Relaxed structures: Bi8Te3

Biaxial strain was applied to Bi8Te3 in the (0001) plane. Positive strain is tensile. The atoms and the rest of the lattice relaxed, so that the only stress is the imposed one.

Bi8Te3 (R-3m), relaxed in mBEEF (VASP):
{"group": "R-3m", "cell": {"a": 4.49, "c": 65.208}, "sites": [["Bi", "6c", 0, 0, 0.0929], ["Bi", "6c", 0, 0, 0.179], ["Bi", "6c", 0, 0, 0.3635], ["Bi", "6c", 0, 0, 0.4511], ["Te", "3a", 0, 0, 0], ["Te", "6c", 0, 0, 0.2775]]}

Bi8Te3 (R-3m), -0.5% biaxial strain in the (0001) plane, relaxed in r2SCAN (VASP):
{"group": "R-3m", "cell": {"a": 4.477, "c": 68.569}, "sites": [["Bi", "6c", 0, 0, 0.093], ["Bi", "6c", 0, 0, 0.1785], ["Bi", "6c", 0, 0, 0.3627], ["Bi", "6c", 0, 0, 0.4501], ["Te", "3a", 0, 0, 0], ["Te", "6c", 0, 0, 0.2794]]}

Bi8Te3 (R-3m), -0.5% biaxial strain in the (0001) plane, relaxed in PBEsol (VASP):
{"group": "R-3m", "cell": {"a": 4.455, "c": 65.01}, "sites": [["Bi", "6c", 0, 0, 0.0923], ["Bi", "6c", 0, 0, 0.1793], ["Bi", "6c", 0, 0, 0.3635], ["Bi", "6c", 0, 0, 0.4511], ["Te", "3a", 0, 0, 0], ["Te", "6c", 0, 0, 0.2771]]}

Bi8Te3 (R-3m), -0.5% biaxial strain in the (0001) plane, relaxed in mBEEF (VASP):
{"group": "R-3m", "cell": {"a": 4.468, "c": 65.576}, "sites": [["Bi", "6c", 0, 0, 0.0929], ["Bi", "6c", 0, 0, 0.179], ["Bi", "6c", 0, 0, 0.3635], ["Bi", "6c", 0, 0, 0.4511], ["Te", "3a", 0, 0, 0], ["Te", "6c", 0, 0, 0.2775]]}

Bi8Te3 (R-3m), -1% biaxial strain in the (0001) plane, relaxed in r2SCAN (VASP):
{"group": "R-3m", "cell": {"a": 4.455, "c": 69.098}, "sites": [["Bi", "6c", 0, 0, 0.093], ["Bi", "6c", 0, 0, 0.1785], ["Bi", "6c", 0, 0, 0.3626], ["Bi", "6c", 0, 0, 0.4501], ["Te", "3a", 0, 0, 0], ["Te", "6c", 0, 0, 0.2795]]}

Bi8Te3 (R-3m), -1% biaxial strain in the (0001) plane, relaxed in PBEsol (VASP):
{"group": "R-3m", "cell": {"a": 4.433, "c": 65.384}, "sites": [["Bi", "6c", 0, 0, 0.0924], ["Bi", "6c", 0, 0, 0.1793], ["Bi", "6c", 0, 0, 0.3635], ["Bi", "6c", 0, 0, 0.4511], ["Te", "3a", 0, 0, 0], ["Te", "6c", 0, 0, 0.277]]}

Bi8Te3 (R-3m), -1% biaxial strain in the (0001) plane, relaxed in mBEEF (VASP):
{"group": "R-3m", "cell": {"a": 4.446, "c": 65.966}, "sites": [["Bi", "6c", 0, 0, 0.0929], ["Bi", "6c", 0, 0, 0.179], ["Bi", "6c", 0, 0, 0.3634], ["Bi", "6c", 0, 0, 0.451], ["Te", "3a", 0, 0, 0], ["Te", "6c", 0, 0, 0.2776]]}

Bi8Te3 (R-3m), -1.5% biaxial strain in the (0001) plane, relaxed in r2SCAN (VASP):
{"group": "R-3m", "cell": {"a": 4.432, "c": 69.639}, "sites": [["Bi", "6c", 0, 0, 0.093], ["Bi", "6c", 0, 0, 0.1785], ["Bi", "6c", 0, 0, 0.3625], ["Bi", "6c", 0, 0, 0.45], ["Te", "3a", 0, 0, 0], ["Te", "6c", 0, 0, 0.2796]]}

Bi8Te3 (R-3m), -1.5% biaxial strain in the (0001) plane, relaxed in PBEsol (VASP):
{"group": "R-3m", "cell": {"a": 4.41, "c": 65.796}, "sites": [["Bi", "6c", 0, 0, 0.0923], ["Bi", "6c", 0, 0, 0.1793], ["Bi", "6c", 0, 0, 0.3635], ["Bi", "6c", 0, 0, 0.4511], ["Te", "3a", 0, 0, 0], ["Te", "6c", 0, 0, 0.277]]}

Bi8Te3 (R-3m), -1.5% biaxial strain in the (0001) plane, relaxed in mBEEF (VASP):
{"group": "R-3m", "cell": {"a": 4.423, "c": 66.363}, "sites": [["Bi", "6c", 0, 0, 0.0929], ["Bi", "6c", 0, 0, 0.179], ["Bi", "6c", 0, 0, 0.3634], ["Bi", "6c", 0, 0, 0.451], ["Te", "3a", 0, 0, 0], ["Te", "6c", 0, 0, 0.2776]]}

Bi8Te3 (R-3m), -1.5% biaxial strain in the (0001) plane, other dimensions held, relaxed in r2SCAN (VASP):
{"group": "R-3m", "cell": {"a": 4.432, "c": 68.067}, "sites": [["Bi", "6c", 0, 0, 0.0928], ["Bi", "6c", 0, 0, 0.1787], ["Bi", "6c", 0, 0, 0.3629], ["Bi", "6c", 0, 0, 0.4503], ["Te", "3a", 0, 0, 0], ["Te", "6c", 0, 0, 0.2787]]}

Bi8Te3 (R-3m), -1.5% biaxial strain in the (0001) plane, other dimensions held, relaxed in PBEsol (VASP):
{"group": "R-3m", "cell": {"a": 4.41, "c": 64.644}, "sites": [["Bi", "6c", 0, 0, 0.0922], ["Bi", "6c", 0, 0, 0.1795], ["Bi", "6c", 0, 0, 0.3637], ["Bi", "6c", 0, 0, 0.4513], ["Te", "3a", 0, 0, 0], ["Te", "6c", 0, 0, 0.2766]]}

Bi8Te3 (R-3m), -1.5% biaxial strain in the (0001) plane, other dimensions held, relaxed in mBEEF (VASP):
{"group": "R-3m", "cell": {"a": 4.423, "c": 65.201}, "sites": [["Bi", "6c", 0, 0, 0.0928], ["Bi", "6c", 0, 0, 0.1792], ["Bi", "6c", 0, 0, 0.3637], ["Bi", "6c", 0, 0, 0.4513], ["Te", "3a", 0, 0, 0], ["Te", "6c", 0, 0, 0.2769]]}
